Relaxed structures from a DFT study of Y in place of Hf at the 180° domain wall on (110) in polar orthorhombic (Pca21) HfO2

They can include metastable forms and reference structures, such as a clean host or a free molecule. Learned potentials proposed many of the starting structures, and made any amorphous part.

The defect with the wall at one place (Hf71O144Y, charge -1), relaxed in r2SCAN+rVV10:
216
Lattice="10.0866 0 0 5.0433 7.2485 0 -0.0003 -2.2164 32.4521" pbc="T T T"
O 2.186 2.001 0.081
O 7.228 2.001 0.08
Hf 7.615 3.916 0.716
Hf 12.658 3.917 0.716
Hf 2.367 0.135 0.84
Hf 7.41 0.135 0.839
O 4.528 2.908 1.038
O 9.571 2.908 1.038
O 6.257 5.587 1.025
O 11.3 5.587 1.026
O 8.774 5.634 1.128
O 13.818 5.634 1.128
O 3.699 0.579 2.448
O 8.742 0.579 2.448
O 6.944 3.275 2.525
O 11.987 3.275 2.526
O 1.182 0.599 2.631
O 6.226 0.599 2.631
Hf 4.988 6.063 2.743
Hf 10.031 6.063 2.743
Hf 5.015 2.302 2.894
Hf 10.058 2.301 2.894
O 4.387 4.237 3.424
O 9.431 4.237 3.424
O 6.884 5.736 3.766
O 11.927 5.735 3.766
Hf 2.486 0.446 4.31
Hf 7.529 0.446 4.31
Hf 7.543 3.938 4.434
Hf 12.587 3.938 4.435
O 3.754 2.106 4.622
O 8.797 2.106 4.622
O 6.278 2.22 4.698
O 11.321 2.22 4.698
O 9.371 6.655 4.652
O 14.414 6.656 4.652
O 1.808 -0.139 6.143
O 6.851 -0.139 6.143
O 3.758 4.296 6.096
O 8.801 4.296 6.096
O 6.277 4.41 6.172
O 11.321 4.41 6.173
Hf 5.023 2.578 6.361
Hf 10.067 2.578 6.362
Hf 5.01 6.071 6.485
Hf 10.053 6.071 6.485
O 4.365 0.781 7.028
O 9.408 0.781 7.028
O 6.913 2.279 7.37
O 11.956 2.279 7.37
Hf 7.54 4.215 7.901
Hf 12.584 4.215 7.901
Hf 2.471 0.453 8.053
Hf 7.515 0.453 8.052
O 8.752 5.917 8.163
O 13.795 5.917 8.163
O 4.427 3.242 8.269
O 9.47 3.241 8.27
O 6.225 5.938 8.346
O 11.268 5.937 8.345
O 1.217 0.883 9.667
O 6.26 0.883 9.667
O 3.743 0.93 9.768
O 8.786 0.931 9.769
O 7.058 3.61 9.757
O 12.101 3.609 9.757
Hf 9.939 6.382 9.956
Hf 14.982 6.382 9.957
Hf 5.102 2.601 10.079
Hf 10.146 2.6 10.08
O 4.715 4.516 10.713
O 9.761 4.515 10.714
O 7.89 6.107 10.849
O 12.931 6.106 10.848
Hf 2.458 0.771 11.511
Hf 7.499 0.771 11.511
Hf 7.708 4.241 11.632
Hf 12.75 4.242 11.632
O 0.506 -0.236 11.812
O 5.547 -0.238 11.812
O 3.814 2.445 11.799
O 8.858 2.444 11.801
O 6.34 2.494 11.896
O 11.384 2.492 11.899
O 6.376 4.686 13.216
O 11.418 4.685 13.221
O 3.14 0.132 13.3
O 8.189 0.128 13.295
O 8.893 4.704 13.406
O 13.936 4.703 13.404
Hf 5.092 2.918 13.537
Hf 10.135 2.919 13.538
Hf 5.067 -0.844 13.686
Hf 10.114 -0.848 13.684
O 5.709 1.089 14.179
O 10.744 1.09 14.193
O 3.203 2.583 14.539
O 8.247 2.589 14.54
Hf 7.597 4.548 15.107
Hf 12.645 4.543 15.107
Hf 2.545 0.792 15.233
Hf 7.598 0.794 15.223
O 1.295 -1.035 15.394
O 6.341 -1.034 15.398
O 5.746 3.522 15.42
O 10.803 3.504 15.427
O 3.809 -0.917 15.474
O 8.859 -0.925 15.476
O 6.343 1.199 16.829
O 11.376 1.141 16.879
O 8.286 3.976 16.913
O 13.324 3.96 16.911
O 3.815 1.254 16.977
O 8.861 1.251 16.971
Hf 5.092 -0.555 17.148
Hf 10.116 -0.577 17.156
Hf 5.086 2.927 17.281
Hf 10.122 2.927 17.282
O 5.764 4.873 17.775
O 10.802 4.87 17.786
O 3.265 -0.883 18.233
O 8.286 -0.893 18.192
Hf 2.543 1.064 18.718
Hf 7.605 1.061 18.709
Hf 7.601 4.556 18.868
Hf 12.64 4.556 18.862
O 5.812 0.082 18.953
O 11.377 2.726 18.979
O 6.35 2.757 18.987
O 10.776 0.028 19.062
O 8.869 2.842 19.088
O 3.824 2.852 19.103
O 8.263 0.496 20.547
O 11.412 4.806 20.526
O 6.316 4.925 20.515
O 3.079 0.544 20.564
O 8.795 4.929 20.624
O 13.89 5.041 20.62
Hf 5.072 3.209 20.79
Hf 10.093 3.186 20.787
Y 5.061 -0.553 20.866
Hf 10.115 -0.542 20.908
O 5.816 1.485 21.442
O 10.746 1.399 21.459
O 3.258 2.896 21.87
O 8.289 2.884 21.898
Hf 12.628 4.846 22.347
Hf 7.585 4.843 22.354
Hf 2.531 1.094 22.483
Hf 7.583 1.086 22.486
O 1.27 -0.732 22.641
O 6.366 -0.738 22.747
O 8.864 -0.624 22.732
O 5.735 3.839 22.72
O 10.793 3.798 22.724
O 3.757 -0.622 22.796
O 11.366 1.437 24.166
O 6.326 1.47 24.166
O 8.252 4.268 24.196
O 13.296 4.277 24.191
O 8.849 1.543 24.277
O 3.805 1.554 24.272
Hf 5.066 -0.27 24.387
Hf 10.102 -0.273 24.395
Hf 5.057 3.235 24.525
Hf 10.096 3.23 24.529
O 5.731 5.181 25.068
O 10.749 5.17 25.088
O 3.213 -0.572 25.494
O 8.257 -0.575 25.473
Hf 2.54 1.367 25.971
Hf 7.578 1.373 25.972
Hf 7.58 4.872 26.095
Hf 12.613 4.87 26.09
O 5.748 0.325 26.342
O 10.785 0.325 26.344
O 6.308 3.044 26.27
O 11.353 3.036 26.266
O 8.829 3.146 26.373
O 3.787 3.152 26.367
O 3.223 0.798 27.827
O 8.262 0.793 27.825
O 6.319 5.216 27.773
O 11.362 5.214 27.774
O 8.842 5.335 27.857
O 13.884 5.336 27.851
Hf 5.047 3.507 28.013
Hf 10.091 3.505 28.014
Hf 5.059 -0.247 28.144
Hf 10.102 -0.248 28.146
O 5.71 1.717 28.706
O 10.753 1.716 28.708
O 8.21 3.209 29.057
O 13.253 3.21 29.055
Hf 7.573 5.144 29.564
Hf 12.617 5.144 29.563
Hf 2.554 1.383 29.712
Hf 7.597 1.383 29.711
O 1.313 -0.403 29.842
O 6.356 -0.403 29.84
O 5.646 4.169 29.945
O 10.691 4.168 29.946
O 3.837 -0.385 30.031
O 8.881 -0.386 30.031
O 3.807 1.809 31.348
O 8.85 1.808 31.348
O 6.323 1.856 31.447
O 11.366 1.855 31.448
O 8.056 4.533 31.434
O 13.099 4.534 31.434
Hf 5.172 0.058 31.616
Hf 10.216 0.058 31.616
Hf 4.968 3.529 31.736
Hf 10.011 3.529 31.737
O 0.312 -1.806 32.397
O 5.355 -1.806 32.397

The defect with the wall at one place (Hf71O144Y, charge -1), relaxed in r2SCAN+rVV10:
216
Lattice="10.0866 0 0 5.0433 7.2485 0 -0.0003 -2.2164 32.4521" pbc="T T T"
O 2.243 2.009 0.047
O 7.29 2.009 0.046
Hf 7.677 3.922 0.709
Hf 12.719 3.921 0.709
Hf 2.425 0.144 0.83
Hf 7.471 0.145 0.83
O 4.584 2.914 1.01
O 9.63 2.913 1.01
O 6.319 5.595 0.999
O 11.363 5.596 0.998
O 8.836 5.644 1.094
O 13.88 5.643 1.097
O 3.757 0.588 2.415
O 8.802 0.587 2.42
O 6.987 3.279 2.493
O 12.036 3.283 2.498
O 1.24 0.606 2.605
O 6.285 0.605 2.602
Hf 5.041 6.069 2.736
Hf 10.085 6.068 2.735
Hf 5.063 2.303 2.882
Hf 10.109 2.306 2.884
O 4.433 4.24 3.391
O 9.468 4.24 3.377
O 6.929 5.74 3.738
O 11.973 5.734 3.737
Hf 7.575 0.445 4.305
Hf 2.536 0.451 4.306
Hf 7.579 3.945 4.421
Hf 12.632 3.943 4.431
O 3.795 2.115 4.593
O 8.835 2.116 4.595
O 9.43 6.672 4.619
O 14.46 6.654 4.625
O 6.317 2.226 4.674
O 11.367 2.234 4.672
O 8.833 4.349 6.027
O 1.847 -0.122 6.111
O 6.896 -0.138 6.109
O 3.801 4.291 6.078
O 6.315 4.402 6.17
O 11.362 4.404 6.176
Hf 10.084 2.595 6.347
Hf 5.061 2.573 6.355
Hf 5.054 6.077 6.48
Hf 10.091 6.076 6.479
O 4.369 0.774 6.973
O 9.418 0.772 6.984
O 6.891 2.257 7.39
O 11.912 2.268 7.431
Hf 7.571 4.21 7.907
Hf 12.634 4.214 7.917
Hf 2.531 0.457 8.067
Hf 7.579 0.457 8.06
O 9.365 3.231 8.151
O 8.827 5.907 8.186
O 13.886 5.877 8.178
O 4.401 3.178 8.26
O 6.307 5.991 8.286
O 11.352 6.002 8.301
O 8.807 0.708 9.724
O 3.817 0.826 9.714
O 6.914 3.646 9.745
O 1.338 0.83 9.822
O 6.329 0.942 9.819
O 12.097 3.694 9.763
Hf 5.083 6.336 9.985
Hf 10.105 6.358 9.988
Hf 5.061 2.608 10.106
Y 10.115 2.597 10.065
O 9.36 4.635 10.64
O 4.43 4.549 10.658
O 6.887 6.034 11.097
O 11.919 6.046 11.068
Hf 7.591 0.747 11.545
Hf 2.547 0.744 11.552
Hf 7.593 4.235 11.685
Hf 12.646 4.243 11.681
O 3.82 2.417 11.84
O 4.398 -0.26 11.918
O 9.427 -0.301 11.922
O 8.81 2.412 11.946
O 6.312 2.526 11.93
O 11.419 2.527 11.994
O 1.881 0.169 13.395
O 6.923 0.178 13.389
O 8.85 4.619 13.364
O 13.896 4.587 13.364
O 6.327 4.692 13.476
O 11.371 4.703 13.47
Hf 5.074 2.876 13.593
Hf 10.11 2.879 13.586
Hf 5.075 -0.864 13.723
Hf 10.123 -0.869 13.727
O 4.402 1.082 14.267
O 9.47 1.07 14.287
O 6.919 2.574 14.671
O 11.962 2.577 14.692
Hf 7.598 4.522 15.17
Hf 12.636 4.516 15.169
Hf 2.553 0.772 15.293
Hf 7.606 0.771 15.289
O 3.825 -1.056 15.468
O 4.391 3.474 15.542
O 9.428 3.474 15.54
O 13.909 6.185 15.465
O 1.304 -0.954 15.572
O 6.346 -0.948 15.565
O 3.814 1.117 16.971
O 8.858 1.114 16.972
O 6.336 1.236 17.049
O 6.914 3.942 17.023
O 11.954 3.947 17.026
O 11.377 1.235 17.055
Hf 5.086 -0.593 17.211
Hf 10.128 -0.595 17.213
Hf 5.074 2.901 17.344
Hf 10.117 2.902 17.342
O 4.424 4.864 17.906
O 9.466 4.865 17.904
O 1.923 -0.891 18.255
O 6.967 -0.89 18.254
Hf 2.56 1.044 18.762
Hf 7.603 1.044 18.761
Hf 7.579 4.532 18.91
Hf 12.622 4.532 18.911
O 3.776 2.745 19.04
O 8.821 2.745 19.038
O 4.486 0.069 19.143
O 9.528 0.068 19.144
O 6.296 2.763 19.229
O 11.339 2.764 19.229
O 6.326 4.958 20.546
O 11.369 4.958 20.547
O 2.077 0.434 20.632
O 7.12 0.434 20.632
O 8.853 5.004 20.645
O 13.896 5.004 20.646
Hf 4.961 3.207 20.815
Hf 10.004 3.207 20.814
Hf 5.165 -0.57 20.934
Hf 10.208 -0.571 20.935
O 4.777 1.343 21.595
O 9.82 1.343 21.595
O 7.947 2.934 21.73
O 12.991 2.934 21.731
Hf 7.562 4.849 22.366
Hf 12.605 4.85 22.366
Hf 2.723 1.068 22.49
Hf 7.766 1.068 22.489
O 3.876 -0.729 22.675
O 8.919 -0.729 22.676
O 5.605 3.841 22.689
O 10.648 3.841 22.689
O 1.359 -0.682 22.779
O 6.402 -0.682 22.778
O 6.434 1.513 24.098
O 11.477 1.513 24.099
O 8.233 4.209 24.176
O 13.276 4.209 24.176
O 3.907 1.533 24.281
O 8.951 1.533 24.281
Hf 5.145 -0.252 24.393
Hf 10.188 -0.252 24.393
Hf 5.118 3.235 24.545
Hf 10.162 3.235 24.544
O 5.745 5.171 25.074
O 10.788 5.171 25.074
O 3.249 -0.579 25.416
O 8.292 -0.58 25.416
Hf 2.604 1.38 25.96
Hf 7.647 1.38 25.96
Hf 7.633 4.872 26.085
Hf 12.676 4.872 26.085
O 5.805 0.341 26.302
O 10.848 0.341 26.302
O 6.379 3.04 26.273
O 11.423 3.04 26.273
O 3.855 3.153 26.348
O 8.899 3.154 26.348
O 6.375 5.231 27.746
O 11.418 5.231 27.746
O 3.281 0.795 27.793
O 8.325 0.795 27.793
O 8.899 5.344 27.823
O 13.942 5.344 27.822
Hf 5.109 3.513 28.012
Hf 10.153 3.513 28.011
Hf 5.123 -0.244 28.135
Hf 10.166 -0.244 28.135
O 5.767 1.715 28.678
O 10.81 1.715 28.678
O 8.263 3.213 29.02
O 13.306 3.213 29.02
Hf 7.636 5.15 29.551
Hf 12.679 5.149 29.552
Hf 2.618 1.387 29.703
Hf 7.662 1.388 29.703
O 1.381 -0.397 29.814
O 6.424 -0.397 29.814
O 5.705 4.176 29.92
O 10.749 4.176 29.919
O 3.908 -0.376 29.996
O 8.951 -0.377 29.996
O 3.873 1.817 31.317
O 8.916 1.817 31.317
O 6.39 1.865 31.42
O 11.433 1.865 31.419
O 8.118 4.545 31.407
O 13.161 4.543 31.407
Hf 5.238 0.068 31.607
Hf 10.28 0.068 31.607
Hf 5.03 3.534 31.73
Hf 10.074 3.535 31.73
O 0.371 -1.799 32.365
O 5.418 -1.798 32.364

The defect with the wall at one place (Hf71O144Y, charge -1), relaxed in r2SCAN+rVV10:
216
Lattice="10.0866 0 0 5.0433 7.2485 0 -0.0003 -2.2164 32.4521" pbc="T T T"
O 2.19 1.999 0.073
O 7.234 1.999 0.073
Hf 7.621 3.914 0.716
Hf 12.664 3.914 0.716
Hf 2.373 0.134 0.839
Hf 7.416 0.134 0.839
O 4.533 2.906 1.032
O 9.576 2.906 1.033
O 6.264 5.586 1.019
O 11.307 5.586 1.019
O 8.781 5.633 1.121
O 13.824 5.633 1.121
O 3.705 0.578 2.442
O 8.749 0.578 2.442
O 6.947 3.274 2.519
O 11.99 3.274 2.519
O 1.189 0.598 2.624
O 6.232 0.598 2.624
Hf 4.994 6.061 2.743
Hf 10.037 6.061 2.743
Hf 5.019 2.299 2.894
Hf 10.062 2.299 2.894
O 4.391 4.235 3.415
O 9.434 4.235 3.415
O 6.889 5.733 3.758
O 11.932 5.733 3.758
Hf 2.49 0.443 4.31
Hf 7.534 0.443 4.31
Hf 7.547 3.936 4.434
Hf 12.59 3.936 4.435
O 3.757 2.105 4.616
O 8.8 2.105 4.616
O 9.376 6.654 4.646
O 14.419 6.654 4.646
O 6.28 2.219 4.69
O 11.324 2.219 4.691
O 1.811 -0.14 6.136
O 6.855 -0.14 6.137
O 3.764 4.296 6.089
O 8.807 4.296 6.088
O 6.283 4.41 6.166
O 11.326 4.409 6.167
Hf 5.028 2.577 6.362
Hf 10.072 2.576 6.362
Hf 5.014 6.069 6.486
Hf 10.058 6.07 6.485
O 4.369 0.779 7.019
O 9.411 0.779 7.019
O 6.917 2.277 7.362
O 11.961 2.277 7.362
Hf 7.545 4.215 7.898
Hf 12.588 4.214 7.9
Hf 2.475 0.452 8.054
Hf 7.518 0.453 8.055
O 8.755 5.917 8.158
O 13.798 5.917 8.159
O 4.43 3.24 8.262
O 9.473 3.239 8.263
O 6.227 5.939 8.339
O 11.271 5.94 8.339
O 1.221 0.885 9.662
O 6.264 0.883 9.665
O 7.058 3.611 9.747
O 12.101 3.61 9.749
O 3.746 0.932 9.762
O 8.788 0.931 9.762
Hf 9.944 6.387 9.958
Hf 14.986 6.385 9.959
Hf 5.104 2.6 10.079
Hf 10.149 2.598 10.08
O 4.715 4.516 10.7
O 9.763 4.517 10.701
O 7.893 6.115 10.841
O 12.933 6.109 10.842
Hf 2.459 0.772 11.517
Hf 7.506 0.768 11.518
Hf 7.713 4.248 11.621
Hf 12.75 4.243 11.629
O 0.495 -0.219 11.81
O 5.551 -0.234 11.814
O 3.808 2.446 11.788
O 8.86 2.442 11.795
O 6.345 2.493 11.892
O 11.384 2.494 11.893
O 6.387 4.732 13.161
O 11.417 4.678 13.214
O 3.149 0.14 13.307
O 8.182 0.12 13.306
O 8.899 4.702 13.39
O 13.939 4.702 13.392
Hf 5.101 2.929 13.527
Hf 10.13 2.911 13.538
Hf 5.069 -0.843 13.691
Hf 10.118 -0.848 13.689
O 5.708 1.092 14.206
O 10.753 1.091 14.192
O 8.26 2.572 14.543
O 3.232 2.584 14.581
Hf 7.605 4.541 15.088
Hf 12.627 4.545 15.097
Hf 7.586 0.781 15.244
Hf 2.544 0.782 15.251
O 5.805 3.574 15.313
O 1.302 -1.022 15.397
O 10.773 3.512 15.425
O 11.371 6.195 15.392
O 3.817 -0.934 15.48
O 8.86 -0.926 15.494
O 6.367 1.041 16.913
O 11.355 1.159 16.902
O 8.255 3.962 16.92
O 13.159 4.009 16.938
O 3.749 1.157 17.002
O 8.845 1.267 16.999
Hf 5.05 -0.585 17.171
Hf 10.115 -0.564 17.174
Y 5.062 2.922 17.241
Hf 10.114 2.933 17.286
O 10.738 4.869 17.841
O 5.808 4.954 17.827
O 3.24 -0.891 18.279
O 8.296 -0.88 18.25
Hf 2.543 1.07 18.735
Hf 7.586 1.072 18.728
Hf 7.581 4.56 18.865
Hf 12.616 4.567 18.861
O 11.356 2.74 19.023
O 5.748 0.022 19.106
O 10.777 0.065 19.102
O 6.367 2.735 19.128
O 8.865 2.85 19.107
O 3.759 2.853 19.171
O 6.325 4.943 20.542
O 11.366 4.911 20.541
O 3.209 0.493 20.579
O 8.254 0.501 20.573
O 8.849 5.015 20.659
O 13.893 5.026 20.654
Hf 5.068 3.202 20.766
Hf 10.104 3.199 20.773
Hf 5.053 -0.546 20.909
Hf 10.101 -0.54 20.905
O 5.711 1.392 21.47
O 10.78 1.404 21.45
O 3.222 2.896 21.877
O 8.265 2.893 21.856
Hf 12.627 4.841 22.349
Hf 7.579 4.846 22.35
Hf 2.537 1.098 22.479
Hf 7.57 1.097 22.474
O 1.268 -0.732 22.649
O 6.313 -0.74 22.645
O 5.753 3.79 22.715
O 10.79 3.791 22.718
O 3.79 -0.621 22.76
O 8.834 -0.614 22.753
O 6.326 1.435 24.165
O 11.369 1.438 24.164
O 8.263 4.275 24.189
O 13.31 4.281 24.191
O 3.803 1.552 24.268
O 8.845 1.553 24.263
Hf 5.06 -0.272 24.395
Hf 10.102 -0.27 24.394
Hf 5.059 3.229 24.522
Hf 10.102 3.228 24.524
O 5.735 5.178 25.055
O 10.778 5.177 25.057
O 3.218 -0.574 25.474
O 8.261 -0.573 25.473
Hf 2.539 1.368 25.972
Hf 7.582 1.369 25.971
Hf 7.58 4.867 26.092
Hf 12.624 4.868 26.093
O 5.745 0.322 26.34
O 10.788 0.323 26.339
O 6.313 3.04 26.257
O 11.357 3.041 26.259
O 3.791 3.147 26.365
O 8.834 3.146 26.366
O 3.224 0.793 27.821
O 8.267 0.793 27.82
O 6.32 5.212 27.764
O 11.363 5.213 27.765
O 8.843 5.334 27.847
O 13.886 5.334 27.847
Hf 5.05 3.503 28.014
Hf 10.093 3.503 28.015
Hf 5.062 -0.251 28.146
Hf 10.105 -0.251 28.146
O 5.715 1.714 28.698
O 10.758 1.714 28.699
O 8.212 3.207 29.048
O 13.256 3.207 29.048
Hf 7.576 5.141 29.562
Hf 12.62 5.141 29.563
Hf 2.559 1.38 29.713
Hf 7.602 1.38 29.712
O 1.318 -0.406 29.834
O 6.361 -0.406 29.835
O 5.65 4.167 29.939
O 10.693 4.167 29.939
O 3.843 -0.387 30.025
O 8.886 -0.387 30.025
O 3.813 1.808 31.341
O 8.856 1.808 31.341
O 6.329 1.854 31.441
O 11.373 1.854 31.442
O 8.061 4.532 31.428
O 13.104 4.532 31.428
Hf 5.178 0.057 31.617
Hf 10.221 0.057 31.617
Hf 4.974 3.527 31.737
Hf 10.017 3.527 31.737
O 0.317 -1.808 32.389
O 5.36 -1.808 32.389

The defect with the wall at one place (Hf71O144Y, charge -1), relaxed in r2SCAN+rVV10:
216
Lattice="10.0866 0 0 5.0433 7.2485 0 -0.0003 -2.2164 32.4521" pbc="T T T"
O 2.192 2.003 0.074
O 7.236 2.003 0.074
Hf 7.622 3.918 0.718
Hf 12.665 3.918 0.718
Hf 2.375 0.137 0.839
Hf 7.418 0.137 0.839
O 4.536 2.911 1.033
O 9.579 2.912 1.033
O 6.266 5.589 1.019
O 11.309 5.589 1.019
O 8.782 5.636 1.12
O 13.826 5.636 1.12
O 3.709 0.582 2.437
O 8.752 0.582 2.437
O 6.948 3.277 2.522
O 11.992 3.277 2.522
O 1.191 0.601 2.626
O 6.234 0.601 2.626
Hf 4.994 6.064 2.743
Hf 10.037 6.064 2.743
Hf 5.021 2.304 2.894
Hf 10.064 2.304 2.894
O 4.387 4.238 3.417
O 9.43 4.238 3.417
O 6.883 5.731 3.762
O 11.926 5.731 3.763
Hf 2.492 0.447 4.309
Hf 7.536 0.447 4.309
Hf 7.548 3.941 4.44
Hf 12.591 3.942 4.441
O 3.755 2.11 4.615
O 8.799 2.11 4.616
O 9.373 6.651 4.641
O 14.416 6.652 4.64
O 6.278 2.23 4.697
O 11.322 2.231 4.697
O 1.811 -0.128 6.12
O 6.856 -0.128 6.121
O 3.76 4.297 6.1
O 8.804 4.296 6.101
O 6.282 4.403 6.197
O 11.326 4.404 6.201
Hf 5.018 2.577 6.363
Hf 10.062 2.577 6.365
Hf 5.015 6.075 6.485
Hf 10.06 6.076 6.485
O 4.343 0.77 6.989
O 9.387 0.771 6.99
O 6.869 2.271 7.4
O 11.914 2.271 7.399
Hf 7.539 4.216 7.928
Hf 12.583 4.215 7.933
Hf 2.496 0.464 8.056
Hf 7.54 0.464 8.057
O 8.8 5.89 8.199
O 13.842 5.891 8.198
O 4.338 3.173 8.275
O 9.379 3.171 8.278
O 6.275 5.997 8.289
O 11.32 5.999 8.295
O 3.767 0.815 9.696
O 8.808 0.811 9.703
O 1.241 0.94 9.779
O 6.287 0.935 9.785
O 6.852 3.641 9.751
O 11.895 3.641 9.755
Hf 5.035 6.348 9.981
Hf 10.075 6.353 9.981
Hf 5.016 2.593 10.105
Hf 10.062 2.592 10.108
O 4.362 4.559 10.624
O 9.415 4.558 10.629
O 6.936 6.06 10.944
O 11.961 6.053 10.976
Hf 2.503 0.737 11.524
Hf 7.549 0.734 11.528
Hf 7.525 4.232 11.658
Hf 12.556 4.226 11.675
O 3.707 2.445 11.762
O 8.755 2.442 11.774
O 4.439 -0.228 11.882
O 9.488 -0.232 11.882
O 6.233 2.458 11.956
O 11.271 2.46 11.962
O 6.272 4.691 13.219
O 11.294 4.651 13.279
O 2.028 0.127 13.367
O 7.064 0.118 13.375
O 8.785 4.696 13.38
O 13.825 4.708 13.366
Hf 4.903 2.913 13.566
Hf 9.934 2.899 13.582
Hf 0.06 -0.887 13.71
Hf 5.093 -0.879 13.71
O 4.734 1.047 14.347
O 9.764 1.03 14.331
O 2.845 2.626 14.469
O 7.888 2.617 14.473
Hf 7.488 4.533 15.123
Hf 12.531 4.536 15.125
Hf 7.706 0.743 15.261
Hf 2.657 0.762 15.268
O 5.555 3.647 15.325
O 3.806 -1.043 15.424
O 8.853 -1.044 15.441
O 10.562 3.538 15.435
O 1.298 -0.963 15.516
O 6.321 -1.014 15.51
O 6.418 1.095 16.871
O 11.405 1.213 16.864
O 8.146 3.889 16.935
O 13.057 3.916 16.947
O 3.799 1.136 17.03
O 8.893 1.235 17.036
Hf 5.072 -0.575 17.167
Hf 10.136 -0.557 17.176
Y 5.072 2.922 17.283
Hf 10.109 2.929 17.316
O 10.683 4.861 17.881
O 5.761 4.95 17.882
O 3.214 -0.901 18.248
O 8.266 -0.898 18.215
Hf 2.548 1.073 18.732
Hf 7.591 1.073 18.725
Hf 7.574 4.559 18.869
Hf 12.604 4.56 18.862
O 5.745 0.033 19.085
O 10.776 0.078 19.087
O 11.356 2.732 19.057
O 8.862 2.845 19.118
O 6.372 2.725 19.163
O 3.759 2.85 19.182
O 11.365 4.92 20.545
O 3.206 0.485 20.573
O 8.25 0.491 20.567
O 6.326 4.951 20.552
O 8.85 5.016 20.658
O 13.893 5.027 20.652
Hf 5.069 3.206 20.774
Hf 10.106 3.201 20.779
Hf 5.056 -0.544 20.905
Hf 10.104 -0.54 20.904
O 5.705 1.387 21.474
O 10.773 1.399 21.456
O 3.218 2.895 21.879
O 8.263 2.891 21.857
Hf 12.63 4.843 22.349
Hf 7.582 4.847 22.351
Hf 2.538 1.097 22.478
Hf 7.571 1.096 22.472
O 6.316 -0.74 22.646
O 1.271 -0.732 22.653
O 8.839 -0.614 22.749
O 5.755 3.789 22.719
O 10.792 3.792 22.719
O 3.795 -0.621 22.755
O 6.329 1.436 24.164
O 11.372 1.44 24.163
O 8.266 4.277 24.189
O 13.313 4.283 24.191
O 3.806 1.552 24.267
O 8.847 1.554 24.261
Hf 5.063 -0.271 24.394
Hf 10.105 -0.268 24.393
Hf 5.061 3.23 24.524
Hf 10.104 3.23 24.525
O 5.737 5.18 25.057
O 10.78 5.179 25.058
O 3.22 -0.573 25.472
O 8.262 -0.571 25.472
Hf 2.541 1.37 25.972
Hf 7.585 1.37 25.97
Hf 7.582 4.869 26.092
Hf 12.626 4.87 26.093
O 5.747 0.324 26.339
O 10.79 0.325 26.338
O 6.316 3.042 26.258
O 11.36 3.043 26.259
O 3.793 3.149 26.365
O 8.836 3.148 26.365
O 3.226 0.795 27.82
O 8.269 0.795 27.82
O 6.322 5.216 27.764
O 11.365 5.216 27.765
O 8.845 5.337 27.846
O 13.889 5.337 27.846
Hf 5.052 3.506 28.015
Hf 10.096 3.506 28.015
Hf 5.064 -0.248 28.146
Hf 10.107 -0.248 28.146
O 5.717 1.717 28.698
O 10.76 1.717 28.698
O 8.214 3.21 29.048
O 13.258 3.21 29.048
Hf 7.579 5.144 29.562
Hf 12.622 5.144 29.562
Hf 2.561 1.383 29.713
Hf 7.605 1.383 29.712
O 1.32 -0.402 29.835
O 6.364 -0.402 29.835
O 5.652 4.17 29.939
O 10.696 4.17 29.939
O 3.845 -0.383 30.024
O 8.889 -0.383 30.024
O 3.815 1.811 31.342
O 8.858 1.811 31.341
O 6.331 1.858 31.441
O 11.375 1.858 31.442
O 8.063 4.536 31.428
O 13.106 4.536 31.428
Hf 5.18 0.061 31.617
Hf 10.223 0.061 31.617
Hf 4.976 3.53 31.737
Hf 10.019 3.53 31.737
O 0.319 -1.804 32.389
O 5.363 -1.804 32.389
